Relaxed structures from a DFT study of the etch step (*N)2TiF2 + HF(g) → (*N)TiF3 + *NH (HF breaking the Ti-N back bond; once the site has reacted with 1 HF; Ti in place of the reacting Si atom; the site also has a dative bond to *NH2) on β-Si3N4(0001) with 6.0 NH2 and 6.0 NH per nm²

They can include metastable forms, forms that only their symmetry keeps from distorting, and reference structures, such as a clean host or a free molecule. Many lattices were held, and may come from another functional. Learned potentials proposed many of the starting structures, and made any amorphous part.

A slab (3 F, 45 H, 68 N, 44 Si and 1 Ti atoms), relaxed in r2SCAN+rVV10 with the first 60 atoms held:
161
Lattice="13.1581 0 0 -6.5791 11.3953 0 0 0 25" pbc="T T F"
H 10.907 0.976 6
H 6.859 1.361 6
H 1.971 1.461 6
H 4.328 4.775 6
H 0.28 5.159 6
H 8.55 5.26 6
H -2.251 8.573 6
H 6.859 8.958 6
H 1.971 9.058 6
H 4.546 1.866 6.36
H -0.657 2.727 6.36
H 9.269 3.005 6.359
H -2.033 5.664 6.36
H 5.922 6.525 6.36
H 2.689 6.803 6.359
H 4.546 9.463 6.36
H -0.657 10.323 6.36
H -3.89 10.602 6.359
N 8.772 0 7.197
Si 10.487 0.212 7.197
Si 7.731 1.379 7.197
Si 1.52 2.207 7.197
N -0.203 2.392 7.197
N 4.609 2.426 7.197
N 8.752 2.779 7.197
N 2.193 3.798 7.197
Si 3.908 4.011 7.197
Si 1.152 5.177 7.197
Si 8.099 6.006 7.197
N -1.97 6.225 7.197
N 6.376 6.191 7.197
N 2.173 6.577 7.197
N -4.386 7.597 7.197
Si -2.672 7.809 7.197
Si 7.731 8.975 7.197
Si 1.52 9.804 7.197
N -0.203 9.989 7.197
N 4.609 10.023 7.197
N -4.406 10.375 7.197
N 4.386 0 8.649
N 10.985 1.02 8.649
N 1.97 1.372 8.649
N 6.783 1.406 8.649
Si 5.059 1.591 8.649
Si -1.152 2.42 8.649
Si 9.251 3.586 8.649
N -2.193 3.799 8.649
N 4.406 4.818 8.649
N 0.203 5.205 8.649
N 8.549 5.171 8.649
Si -1.52 5.389 8.649
Si 5.427 6.218 8.649
Si 2.672 7.384 8.649
N 4.386 7.597 8.649
N -2.173 8.617 8.649
N 1.97 8.969 8.649
N 6.782 9.003 8.649
Si 5.059 9.188 8.649
Si -1.152 10.017 8.649
Si -3.908 11.183 8.649
Si 10.496 0.194 10.104
Si 7.744 1.382 10.094
N -0.226 2.4 10.107
N 4.619 2.417 10.089
N 8.753 2.792 10.09
Si 3.911 3.997 10.102
Si 1.163 5.173 10.103
Si 8.08 6.01 10.097
N -1.946 6.224 10.091
N 6.357 6.191 10.092
N 2.177 6.583 10.091
N 8.772 7.593 10.125
Si -2.667 7.803 10.1
Si 7.74 8.983 10.1
Si 1.506 9.805 10.098
N -0.216 9.989 10.089
N 4.626 10.011 10.096
N -4.375 10.361 10.082
N 2.2 11.392 10.119
Si 1.505 2.181 10.161
N 2.194 3.781 10.17
N 6.807 1.406 11.54
Si 5.094 1.593 11.541
Si -1.228 2.426 11.512
Si 9.216 3.617 11.544
Si -1.503 5.395 11.548
Si 2.672 7.407 11.542
N 1.946 8.971 11.548
Si -1.162 10.009 11.548
Si -3.892 11.186 11.529
N 4.399 0.01 11.623
N 10.985 0.99 11.577
N 1.879 1.306 11.603
N 10.929 3.824 11.599
N 4.391 4.817 11.552
N 0.223 5.176 11.566
N 8.514 5.186 11.553
Si 5.412 6.214 11.552
N 4.389 7.604 11.633
N -2.17 8.607 11.55
N 6.807 9.038 11.561
Si 5.086 9.188 11.559
N 4.653 2.487 12.914
N 8.738 2.728 12.924
N 6.418 6.235 12.93
N -2.015 6.256 12.928
N 2.176 6.535 12.921
N -0.17 9.999 12.934
N 4.55 10.033 12.937
N -4.376 10.357 12.949
Si 10.445 0.189 13.035
Si 7.712 1.359 13.013
N -0.351 2.486 13.014
Si 3.951 4.023 13.021
Si 1.162 5.179 13.029
Si 8.11 6.034 13.01
Si -2.672 7.834 13.018
Si 7.732 8.987 13.031
Si 1.522 9.792 13.015
N 2.165 11.386 13.149
N -4.377 7.617 13.163
N 2.221 3.786 13.303
H -0.292 3.447 13.357
Ti 1.433 1.469 13.558
H 4.295 1.854 13.629
H -2.443 5.625 13.608
H 2.916 6.515 13.624
H 6.079 6.919 13.61
H 4.177 9.391 13.636
H -3.631 10.325 13.646
H -0.523 10.661 13.627
H -1.009 2.09 13.707
H 9.436 2.805 13.658
F 0.232 0.244 14.146
H 2.135 3.644 14.317
N 6.748 1.29 14.436
N 4.386 4.92 14.432
N 0.199 5.126 14.434
N 8.667 5.195 14.419
N -2.236 8.716 14.43
N 6.727 8.846 14.427
N 2.084 8.975 14.426
N 10.865 1.019 14.501
F 2.991 1.105 14.476
H 8.269 4.282 14.593
H 5.365 5.136 14.562
H -0.57 5.76 14.578
H 1.752 8.039 14.612
H -1.261 8.907 14.608
H 6.156 9.657 14.624
H 6.088 2.023 14.65
H 11.717 0.743 14.975
H 0.323 4.419 15.146
H 10.107 1.137 15.159
F 1.001 2.447 15.161
H 7.179 0.905 15.264
H 3.956 4.627 15.301
H 8.648 5.757 15.262
H -2.735 8.474 15.275
H 7.256 8.597 15.255
H 2.112 9.534 15.268

A slab (3 F, 45 H, 68 N, 44 Si and 1 Ti atoms), relaxed in r2SCAN+rVV10 with the first 60 atoms held:
161
Lattice="13.1581 0 0 -6.5791 11.3953 0 0 0 25" pbc="T T F"
H 10.907 0.976 6
H 6.859 1.361 6
H 1.971 1.461 6
H 4.328 4.775 6
H 0.28 5.159 6
H 8.55 5.26 6
H -2.251 8.573 6
H 6.859 8.958 6
H 1.971 9.058 6
H 4.546 1.866 6.36
H -0.657 2.727 6.36
H 9.269 3.005 6.359
H -2.033 5.664 6.36
H 5.922 6.525 6.36
H 2.689 6.803 6.359
H 4.546 9.463 6.36
H -0.657 10.323 6.36
H -3.89 10.602 6.359
N 8.772 0 7.197
Si 10.487 0.212 7.197
Si 7.731 1.379 7.197
Si 1.52 2.207 7.197
N -0.203 2.392 7.197
N 4.609 2.426 7.197
N 8.752 2.779 7.197
N 2.193 3.798 7.197
Si 3.908 4.011 7.197
Si 1.152 5.177 7.197
Si 8.099 6.006 7.197
N -1.97 6.225 7.197
N 6.376 6.191 7.197
N 2.173 6.577 7.197
N -4.386 7.597 7.197
Si -2.672 7.809 7.197
Si 7.731 8.975 7.197
Si 1.52 9.804 7.197
N -0.203 9.989 7.197
N 4.609 10.023 7.197
N -4.406 10.375 7.197
N 4.386 0 8.649
N 10.985 1.02 8.649
N 1.97 1.372 8.649
N 6.783 1.406 8.649
Si 5.059 1.591 8.649
Si -1.152 2.42 8.649
Si 9.251 3.586 8.649
N -2.193 3.799 8.649
N 4.406 4.818 8.649
N 0.203 5.205 8.649
N 8.549 5.171 8.649
Si -1.52 5.389 8.649
Si 5.427 6.218 8.649
Si 2.672 7.384 8.649
N 4.386 7.597 8.649
N -2.173 8.617 8.649
N 1.97 8.969 8.649
N 6.782 9.003 8.649
Si 5.059 9.188 8.649
Si -1.152 10.017 8.649
Si -3.908 11.183 8.649
Si 10.494 0.196 10.101
Si 7.739 1.381 10.098
Si 1.519 2.199 10.13
N -0.217 2.395 10.101
N 4.622 2.418 10.092
N 8.758 2.788 10.096
N 2.196 3.795 10.129
Si 3.911 4.001 10.1
Si 1.162 5.18 10.101
Si 8.084 6.009 10.098
N -1.952 6.221 10.092
N 6.361 6.192 10.092
N 2.174 6.591 10.094
N 8.773 7.593 10.125
Si -2.667 7.802 10.102
Si 7.738 8.98 10.099
Si 1.503 9.803 10.1
N -0.22 9.987 10.096
N 4.623 10.012 10.096
N -4.39 10.37 10.09
N 2.198 11.392 10.121
N 6.8 1.394 11.547
Si 5.083 1.589 11.545
Si -1.197 2.42 11.52
Si 9.235 3.614 11.545
N 4.394 4.824 11.544
Si -1.501 5.396 11.55
Si -3.915 11.188 11.549
N 4.386 0.004 11.646
N 10.988 0.996 11.57
N 1.966 1.36 11.559
N 10.952 3.815 11.621
N 0.219 5.182 11.56
N 8.531 5.186 11.554
Si 5.414 6.214 11.55
Si 2.664 7.403 11.553
N 4.382 7.601 11.643
N -2.181 8.607 11.555
N 1.95 8.974 11.553
N 6.794 9 11.552
Si 5.08 9.181 11.553
Si -1.17 10.007 11.557
N 4.64 2.51 12.911
N 8.738 2.728 12.919
N 6.413 6.203 12.936
N -2.015 6.262 12.927
N 2.162 6.541 12.939
N -0.169 9.995 12.941
N 4.571 10.038 12.945
N -4.479 10.367 12.946
Si 10.449 0.191 13.023
Si 7.715 1.362 13.017
N -0.259 2.414 12.997
Si 3.937 4.057 13.025
Si 1.154 5.169 13.024
Si 8.107 6.022 13.012
Si -2.683 7.838 13.027
Si 7.711 8.966 13.026
Si 1.522 9.795 13.018
N 2.172 11.39 13.146
N 2.221 3.81 13.191
N -4.387 7.606 13.172
Ti 1.765 2.017 13.397
H -0.368 3.311 13.505
H -0.78 1.787 13.649
H -2.369 5.626 13.638
H 2.912 6.499 13.631
H 6.068 6.868 13.63
H 4.14 9.395 13.612
H -0.54 10.63 13.647
H 4.441 1.893 13.695
H -3.835 10.488 13.725
H 9.216 3.045 13.753
F 3.011 1.079 14.393
N 0.144 5.046 14.407
N 8.632 5.178 14.442
N -2.244 8.704 14.441
N 6.714 8.842 14.43
N 2.108 8.993 14.427
N 11.051 0.927 14.468
N 6.772 1.317 14.455
N 4.306 4.928 14.458
H -0.509 5.797 14.582
H 1.799 8.05 14.616
H -1.273 8.885 14.64
H 6.038 9.574 14.59
H 6.159 2.076 14.708
H 8.059 4.39 14.72
H 5.264 5.151 14.681
H 10.517 1.593 15.006
H 11.7 0.429 15.061
F 0.883 2.017 15.158
H 8.745 5.798 15.236
H 7.205 0.898 15.265
H 3.768 4.641 15.27
H 0.616 4.741 15.253
H -2.78 8.522 15.277
H 7.218 8.622 15.279
H 2.134 9.555 15.267
H 1.594 2.968 16.011
F 2.021 3.719 16.461

A slab (3 F, 45 H, 68 N, 44 Si and 1 Ti atoms), relaxed in r2SCAN+rVV10 with the first 60 atoms held:
161
Lattice="13.1581 0 0 -6.5791 11.3953 0 0 0 25" pbc="T T F"
H 10.907 0.976 6
H 6.859 1.361 6
H 1.971 1.461 6
H 4.328 4.775 6
H 0.28 5.159 6
H 8.55 5.26 6
H -2.251 8.573 6
H 6.859 8.958 6
H 1.971 9.058 6
H 4.546 1.866 6.36
H -0.657 2.727 6.36
H 9.269 3.005 6.359
H -2.033 5.664 6.36
H 5.922 6.525 6.36
H 2.689 6.803 6.359
H 4.546 9.463 6.36
H -0.657 10.323 6.36
H -3.89 10.602 6.359
N 8.772 0 7.197
Si 10.487 0.212 7.197
Si 7.731 1.379 7.197
Si 1.52 2.207 7.197
N -0.203 2.392 7.197
N 4.609 2.426 7.197
N 8.752 2.779 7.197
N 2.193 3.798 7.197
Si 3.908 4.011 7.197
Si 1.152 5.177 7.197
Si 8.099 6.006 7.197
N -1.97 6.225 7.197
N 6.376 6.191 7.197
N 2.173 6.577 7.197
N -4.386 7.597 7.197
Si -2.672 7.809 7.197
Si 7.731 8.975 7.197
Si 1.52 9.804 7.197
N -0.203 9.989 7.197
N 4.609 10.023 7.197
N -4.406 10.375 7.197
N 4.386 0 8.649
N 10.985 1.02 8.649
N 1.97 1.372 8.649
N 6.783 1.406 8.649
Si 5.059 1.591 8.649
Si -1.152 2.42 8.649
Si 9.251 3.586 8.649
N -2.193 3.799 8.649
N 4.406 4.818 8.649
N 0.203 5.205 8.649
N 8.549 5.171 8.649
Si -1.52 5.389 8.649
Si 5.427 6.218 8.649
Si 2.672 7.384 8.649
N 4.386 7.597 8.649
N -2.173 8.617 8.649
N 1.97 8.969 8.649
N 6.782 9.003 8.649
Si 5.059 9.188 8.649
Si -1.152 10.017 8.649
Si -3.908 11.183 8.649
Si 10.502 0.198 10.108
Si 7.744 1.382 10.097
Si 1.509 2.201 10.126
N -0.222 2.403 10.107
N 4.618 2.417 10.089
N 8.753 2.793 10.092
Si 3.912 4.002 10.107
Si 1.158 5.181 10.107
Si 8.074 6.007 10.099
N -1.947 6.227 10.087
N 6.35 6.183 10.098
N 2.174 6.587 10.093
N 8.77 7.589 10.126
Si -2.669 7.803 10.1
Si 7.738 8.976 10.1
Si 1.511 9.801 10.103
N -0.212 9.987 10.089
N 4.626 10.012 10.096
N -4.378 10.358 10.079
N 2.205 11.392 10.13
N 2.193 3.79 10.152
N 1.929 1.316 11.549
N 6.808 1.41 11.546
Si 5.093 1.594 11.541
Si -1.216 2.445 11.522
Si 9.216 3.621 11.546
Si -1.507 5.404 11.546
N -2.176 8.613 11.549
Si -1.154 10.005 11.549
Si -3.88 11.165 11.524
N 4.406 0.006 11.624
N 11.002 1.001 11.58
N 10.929 3.831 11.601
N 4.376 4.806 11.567
N 0.216 5.177 11.569
N 8.509 5.188 11.558
Si 5.401 6.201 11.561
Si 2.669 7.393 11.554
N 4.386 7.599 11.637
N 1.949 8.964 11.556
N 6.806 9.032 11.558
Si 5.086 9.181 11.554
N 4.61 2.48 12.902
N 8.745 2.728 12.925
N 6.416 6.245 12.933
N -2.044 6.267 12.914
N 2.191 6.493 12.927
N -0.159 10.002 12.935
N 4.573 10.043 12.931
N -4.399 10.375 12.943
Si 10.458 0.193 13.036
Si 7.718 1.361 13.018
N -0.316 2.543 13.028
Si 3.885 4.014 13.046
Si 1.157 5.141 13.041
Si 8.107 6.042 13.015
Si -2.688 7.848 13.02
Si 7.725 9.005 13.034
Si 1.533 9.793 13.022
N -4.391 7.63 13.174
N 2.177 11.39 13.162
N 2.165 3.743 13.347
Ti 1.628 1.778 13.383
H -0.397 3.49 13.435
H -2.45 5.634 13.604
H 2.943 6.464 13.619
H 6.066 6.918 13.617
H 4.228 9.407 13.649
H -0.522 10.652 13.631
H 4.369 1.859 13.67
H -0.901 2.014 13.693
H 9.428 2.828 13.669
H -3.703 10.404 13.688
N 6.746 1.306 14.436
N 4.376 4.918 14.423
N 0.081 5.129 14.384
N 8.664 5.196 14.42
H -0.591 5.881 14.448
N -2.235 8.721 14.429
N 6.733 8.929 14.442
N 2.098 8.968 14.422
F 0.548 0.734 14.488
N 10.945 0.985 14.493
H 5.356 5.151 14.505
F 2.947 1.333 14.584
H 8.25 4.29 14.597
H 1.793 8.02 14.593
H -1.258 8.903 14.608
H 6.194 9.765 14.63
H 6.122 2.064 14.667
H 11.822 0.715 14.929
H 2.162 3.758 15.003
H 10.232 1.174 15.182
H 7.169 0.906 15.262
H 3.96 4.67 15.312
H 0.478 4.876 15.281
H 8.654 5.758 15.263
H -2.74 8.499 15.275
H 7.265 8.685 15.27
H 2.144 9.509 15.274
F 2.113 3.845 15.981

A slab (3 F, 45 H, 68 N, 44 Si and 1 Ti atoms), relaxed in r2SCAN+rVV10 with the first 60 atoms held:
161
Lattice="13.1581 0 0 -6.5791 11.3953 0 0 0 25" pbc="T T F"
H 10.907 0.976 6
H 6.859 1.361 6
H 1.971 1.461 6
H 4.328 4.775 6
H 0.28 5.159 6
H 8.55 5.26 6
H -2.251 8.573 6
H 6.859 8.958 6
H 1.971 9.058 6
H 4.546 1.866 6.36
H -0.657 2.727 6.36
H 9.269 3.005 6.359
H -2.033 5.664 6.36
H 5.922 6.525 6.36
H 2.689 6.803 6.359
H 4.546 9.463 6.36
H -0.657 10.323 6.36
H -3.89 10.602 6.359
N 8.772 0 7.197
Si 10.487 0.212 7.197
Si 7.731 1.379 7.197
Si 1.52 2.207 7.197
N -0.203 2.392 7.197
N 4.609 2.426 7.197
N 8.752 2.779 7.197
N 2.193 3.798 7.197
Si 3.908 4.011 7.197
Si 1.152 5.177 7.197
Si 8.099 6.006 7.197
N -1.97 6.225 7.197
N 6.376 6.191 7.197
N 2.173 6.577 7.197
N -4.386 7.597 7.197
Si -2.672 7.809 7.197
Si 7.731 8.975 7.197
Si 1.52 9.804 7.197
N -0.203 9.989 7.197
N 4.609 10.023 7.197
N -4.406 10.375 7.197
N 4.386 0 8.649
N 10.985 1.02 8.649
N 1.97 1.372 8.649
N 6.783 1.406 8.649
Si 5.059 1.591 8.649
Si -1.152 2.42 8.649
Si 9.251 3.586 8.649
N -2.193 3.799 8.649
N 4.406 4.818 8.649
N 0.203 5.205 8.649
N 8.549 5.171 8.649
Si -1.52 5.389 8.649
Si 5.427 6.218 8.649
Si 2.672 7.384 8.649
N 4.386 7.597 8.649
N -2.173 8.617 8.649
N 1.97 8.969 8.649
N 6.782 9.003 8.649
Si 5.059 9.188 8.649
Si -1.152 10.017 8.649
Si -3.908 11.183 8.649
N 8.783 0 10.132
Si 10.503 0.198 10.109
Si 7.742 1.385 10.098
Si 1.513 2.201 10.125
N -0.22 2.403 10.104
N 4.616 2.415 10.091
N 8.753 2.795 10.094
N 2.192 3.792 10.133
Si 3.91 4.001 10.103
Si 1.158 5.182 10.104
Si 8.075 6.006 10.1
N -1.956 6.224 10.087
N 6.351 6.184 10.099
N 2.175 6.589 10.094
N 8.769 7.589 10.126
Si -2.67 7.802 10.099
Si 7.738 8.977 10.1
Si 1.512 9.803 10.103
N -0.211 9.986 10.09
N 4.626 10.011 10.097
N -4.376 10.356 10.08
N 1.934 1.315 11.546
Si 5.086 1.585 11.54
Si -1.211 2.443 11.517
Si 9.218 3.622 11.548
Si -1.509 5.406 11.548
Si -1.153 9.998 11.549
Si -3.886 11.166 11.528
N 11.004 1.001 11.581
N 6.805 1.414 11.551
N 10.932 3.829 11.606
N 4.382 4.801 11.562
N 0.209 5.193 11.56
N 8.51 5.189 11.562
Si 5.403 6.195 11.564
Si 2.669 7.398 11.555
N 4.388 7.595 11.639
N -2.172 8.604 11.552
N 1.953 8.971 11.556
N 6.81 9.033 11.561
Si 5.088 9.177 11.554
N -2.175 11.391 11.625
N 4.567 2.459 12.899
N 8.748 2.731 12.931
N 6.409 6.228 12.945
N -2.023 6.262 12.93
N 2.175 6.516 12.932
N -0.156 10.003 12.935
N 4.573 10.038 12.929
Si 10.465 0.19 13.037
Si 7.722 1.364 13.019
N -0.291 2.537 13.009
Si 3.858 4.009 13.027
Si 1.157 5.149 13.023
Si 8.104 6.039 13.02
Si -2.682 7.837 13.022
Si 7.731 9.006 13.037
Si 1.537 9.796 13.023
N -4.386 10.375 12.956
N 8.761 -0.001 13.17
N 2.146 3.749 13.2
N -4.389 7.627 13.174
Ti 1.679 1.872 13.372
H -0.384 3.476 13.434
H -2.421 5.629 13.624
H 2.926 6.47 13.623
H 6.055 6.894 13.632
H 4.227 9.403 13.648
H -0.523 10.649 13.632
H 4.428 1.866 13.709
H -0.84 1.986 13.68
H 9.446 2.81 13.664
H -3.659 10.35 13.672
N 6.741 1.318 14.437
N 4.291 4.889 14.437
N 0.142 5.072 14.414
N 8.669 5.205 14.428
N -2.235 8.721 14.432
N 6.736 8.928 14.444
N 2.1 8.977 14.427
F 0.627 0.832 14.532
N 10.969 0.97 14.495
H 8.27 4.292 14.606
H 5.263 5.114 14.594
H -0.506 5.824 14.599
H 1.801 8.027 14.597
H -1.253 8.891 14.6
H 6.186 9.758 14.627
H 6.165 2.11 14.68
F 2.94 1.599 14.803
H 11.865 0.719 14.903
H 10.269 1.102 15.21
H 7.168 0.913 15.259
H 3.814 4.603 15.285
H 0.601 4.732 15.252
H 8.647 5.768 15.269
H -2.714 8.446 15.279
H 7.271 8.696 15.274
H 2.141 9.52 15.278
H 2.631 2.645 15.884
F 2.433 3.397 16.445

A slab (3 F, 45 H, 68 N, 44 Si and 1 Ti atoms), relaxed in r2SCAN+rVV10 with the first 60 atoms held:
161
Lattice="13.1581 0 0 -6.5791 11.3953 0 0 0 25" pbc="T T F"
H 10.907 0.976 6
H 6.859 1.361 6
H 1.971 1.461 6
H 4.328 4.775 6
H 0.28 5.159 6
H 8.55 5.26 6
H -2.251 8.573 6
H 6.859 8.958 6
H 1.971 9.058 6
H 4.546 1.866 6.36
H -0.657 2.727 6.36
H 9.269 3.005 6.359
H -2.033 5.664 6.36
H 5.922 6.525 6.36
H 2.689 6.803 6.359
H 4.546 9.463 6.36
H -0.657 10.323 6.36
H -3.89 10.602 6.359
N 8.772 0 7.197
Si 10.487 0.212 7.197
Si 7.731 1.379 7.197
Si 1.52 2.207 7.197
N -0.203 2.392 7.197
N 4.609 2.426 7.197
N 8.752 2.779 7.197
N 2.193 3.798 7.197
Si 3.908 4.011 7.197
Si 1.152 5.177 7.197
Si 8.099 6.006 7.197
N -1.97 6.225 7.197
N 6.376 6.191 7.197
N 2.173 6.577 7.197
N -4.386 7.597 7.197
Si -2.672 7.809 7.197
Si 7.731 8.975 7.197
Si 1.52 9.804 7.197
N -0.203 9.989 7.197
N 4.609 10.023 7.197
N -4.406 10.375 7.197
N 4.386 0 8.649
N 10.985 1.02 8.649
N 1.97 1.372 8.649
N 6.783 1.406 8.649
Si 5.059 1.591 8.649
Si -1.152 2.42 8.649
Si 9.251 3.586 8.649
N -2.193 3.799 8.649
N 4.406 4.818 8.649
N 0.203 5.205 8.649
N 8.549 5.171 8.649
Si -1.52 5.389 8.649
Si 5.427 6.218 8.649
Si 2.672 7.384 8.649
N 4.386 7.597 8.649
N -2.173 8.617 8.649
N 1.97 8.969 8.649
N 6.782 9.003 8.649
Si 5.059 9.188 8.649
Si -1.152 10.017 8.649
Si -3.908 11.183 8.649
N 8.771 0.008 10.115
Si 10.487 0.196 10.096
Si 7.738 1.395 10.098
N -0.223 2.396 10.097
N 4.611 2.418 10.088
N 8.758 2.799 10.095
Si 3.905 4.002 10.107
Si 1.161 5.181 10.118
Si 8.082 6.006 10.096
N -1.946 6.218 10.099
N 6.36 6.194 10.089
N 2.179 6.59 10.096
N 8.772 7.59 10.127
Si -2.665 7.8 10.1
Si 7.737 8.974 10.097
Si 1.507 9.816 10.093
N -0.214 9.989 10.086
N 4.621 10.017 10.091
N -4.36 10.338 10.072
Si 1.507 2.172 10.161
N 2.186 3.777 10.176
N 6.795 1.425 11.544
Si -1.223 2.402 11.499
N 4.384 4.834 11.549
Si 5.412 6.223 11.547
Si 2.676 7.435 11.537
N -2.174 8.618 11.548
N 1.956 8.999 11.543
Si -1.148 10.011 11.547
Si -3.87 11.167 11.5
N 4.407 0.007 11.628
N 10.971 0.995 11.56
N 1.878 1.261 11.591
Si 5.079 1.607 11.55
Si 9.229 3.618 11.553
N 10.953 3.811 11.636
N 0.235 5.222 11.596
N 8.535 5.192 11.55
Si -1.492 5.395 11.565
N 4.394 7.619 11.63
N 6.801 9.054 11.559
Si 5.076 9.206 11.562
H 0.524 3.167 12.697
N -0.161 2.429 12.874
N 4.602 2.503 12.911
N 8.73 2.749 12.935
N 6.432 6.237 12.91
N -2.018 6.264 12.939
N 2.172 6.626 12.94
N -0.161 10.006 12.935
N 4.53 10.057 12.936
Si 10.448 0.231 13.036
Si 7.704 1.38 13.016
Si 3.941 4.065 13.036
Si 8.121 6.045 13
Si -2.669 7.842 13.015
Si 7.708 8.98 13.032
Si 1.534 9.814 13.017
N -4.423 10.408 12.973
Si 1.158 5.282 13.092
N -4.374 7.638 13.146
N 8.746 0.017 13.16
N 2.227 3.924 13.317
Ti 1.393 1.138 13.552
H 4.232 1.872 13.621
H 9.481 2.732 13.624
H -2.458 5.639 13.617
H 2.917 6.611 13.636
H 6.069 6.874 13.62
H 4.148 9.418 13.633
H -3.643 10.306 13.631
H -0.509 10.682 13.617
H -0.67 2.701 13.712
F 0.075 0.074 14.142
H 2.059 3.511 14.238
F 3.001 0.994 14.447
N 10.834 1.184 14.433
N 6.716 1.297 14.423
N 4.443 4.939 14.437
N 8.684 5.223 14.414
N -2.257 8.756 14.414
N 6.722 8.798 14.432
N 2.093 9.018 14.443
N 0.247 5.274 14.532
H 6.042 2.024 14.614
H 8.348 4.28 14.558
H 5.428 5.064 14.619
H -0.598 5.816 14.609
H -1.286 8.97 14.588
H 1.743 8.094 14.653
H 6.13 9.578 14.674
H 11.75 1.07 14.848
F 0.99 2.236 15.066
H 0.255 4.456 15.127
H 10.125 1.127 15.153
H 7.244 8.491 15.243
H 7.155 0.953 15.265
H 3.925 4.751 15.285
H 8.631 5.764 15.268
H -2.743 8.5 15.263
H 2.106 9.603 15.268

A slab (3 F, 45 H, 68 N, 44 Si and 1 Ti atoms), relaxed in r2SCAN+rVV10 with the first 60 atoms held:
161
Lattice="13.1581 0 0 -6.5791 11.3953 0 0 0 25" pbc="T T F"
H 10.907 0.976 6
H 6.859 1.361 6
H 1.971 1.461 6
H 4.328 4.775 6
H 0.28 5.159 6
H 8.55 5.26 6
H -2.251 8.573 6
H 6.859 8.958 6
H 1.971 9.058 6
H 4.546 1.866 6.36
H -0.657 2.727 6.36
H 9.269 3.005 6.359
H -2.033 5.664 6.36
H 5.922 6.525 6.36
H 2.689 6.803 6.359
H 4.546 9.463 6.36
H -0.657 10.323 6.36
H -3.89 10.602 6.359
N 8.772 0 7.197
Si 10.487 0.212 7.197
Si 7.731 1.379 7.197
Si 1.52 2.207 7.197
N -0.203 2.392 7.197
N 4.609 2.426 7.197
N 8.752 2.779 7.197
N 2.193 3.798 7.197
Si 3.908 4.011 7.197
Si 1.152 5.177 7.197
Si 8.099 6.006 7.197
N -1.97 6.225 7.197
N 6.376 6.191 7.197
N 2.173 6.577 7.197
N -4.386 7.597 7.197
Si -2.672 7.809 7.197
Si 7.731 8.975 7.197
Si 1.52 9.804 7.197
N -0.203 9.989 7.197
N 4.609 10.023 7.197
N -4.406 10.375 7.197
N 4.386 0 8.649
N 10.985 1.02 8.649
N 1.97 1.372 8.649
N 6.783 1.406 8.649
Si 5.059 1.591 8.649
Si -1.152 2.42 8.649
Si 9.251 3.586 8.649
N -2.193 3.799 8.649
N 4.406 4.818 8.649
N 0.203 5.205 8.649
N 8.549 5.171 8.649
Si -1.52 5.389 8.649
Si 5.427 6.218 8.649
Si 2.672 7.384 8.649
N 4.386 7.597 8.649
N -2.173 8.617 8.649
N 1.97 8.969 8.649
N 6.782 9.003 8.649
Si 5.059 9.188 8.649
Si -1.152 10.017 8.649
Si -3.908 11.183 8.649
Si 10.476 0.199 10.096
Si 7.722 1.394 10.113
Si 1.51 2.224 10.093
N -0.219 2.405 10.105
N 4.619 2.405 10.102
N 8.747 2.797 10.1
Si 1.169 5.185 10.095
Si 8.098 6.006 10.101
N -1.984 6.209 10.081
N 6.386 6.24 10.069
N 2.202 6.572 10.084
N -4.383 7.593 10.134
Si -2.67 7.801 10.097
Si 7.738 8.978 10.099
Si 1.509 9.794 10.102
N -0.211 9.981 10.087
N 4.608 10.012 10.089
N -4.389 10.365 10.085
N 2.174 11.393 10.132
N 2.225 3.815 10.203
Si 3.962 4.007 10.159
N 2.034 1.34 11.442
N 10.962 0.994 11.544
Si 5.034 1.542 11.541
N 0.179 5.23 11.52
Si -1.546 5.387 11.54
Si 5.48 6.274 11.54
Si 2.695 7.372 11.54
N -2.165 8.601 11.54
N 1.948 8.925 11.542
Si -1.142 9.978 11.548
Si -3.894 11.164 11.538
N 6.766 1.433 11.58
Si -1.184 2.39 11.574
Si 9.234 3.591 11.572
N 4.637 4.758 11.611
N 8.514 5.175 11.577
N 4.398 7.609 11.627
N 6.807 9.051 11.556
Si 5.088 9.204 11.551
N -2.177 11.351 11.641
N 10.953 3.795 11.663
H 2.445 1.961 12.128
N 4.376 2.373 12.947
N 8.744 2.677 12.942
N -2.011 6.283 12.91
N 2.233 6.407 12.878
N 6.465 6.378 12.922
N -0.14 9.959 12.927
N 4.596 10.055 12.94
Si 10.479 0.216 13.023
Si 7.729 1.28 13.029
H 0.531 1.691 12.994
N -0.316 2.241 13.023
Si 1.016 5.249 12.993
Si 8.156 6.088 13.021
Si -2.658 7.86 13.021
Si 7.729 9.026 13.034
Si 1.553 9.746 13.011
N -4.43 10.41 12.97
F 1.787 3.766 13.123
N 2.2 11.328 13.124
Si 4.862 4.062 13.207
N -4.361 7.674 13.167
H 9.507 2.608 13.622
H 7.191 3.665 13.556
H -2.399 5.661 13.62
H 2.968 6.252 13.572
H 6.13 7.067 13.598
H 4.213 9.417 13.638
H -0.519 10.59 13.631
H 4.787 1.799 13.7
H -0.278 3.02 13.665
H -3.714 10.422 13.695
N 6.328 3.864 14.054
N 6.74 1.157 14.432
N 0.1 5.167 14.411
N 8.81 5.319 14.426
N -2.206 8.728 14.435
N 2.127 8.905 14.396
N 6.739 8.931 14.446
N 10.773 1.089 14.478
N 3.838 4.569 14.491
H 1.875 7.939 14.548
H -0.538 5.918 14.619
H -1.233 8.884 14.647
H 6.12 9.711 14.619
H 11.706 1.403 14.696
Ti 2.975 3.089 14.717
H 8.651 4.359 14.685
H 6.481 4.638 14.683
H 6.394 2.028 14.833
H 7.072 0.53 15.152
H 0.51 4.73 15.229
H 8.901 5.91 15.24
H 10.262 0.765 15.288
H -2.753 8.552 15.266
H 7.247 8.687 15.287
H 2.175 9.421 15.263
F 3.935 1.84 15.627
F 1.541 3.292 15.823
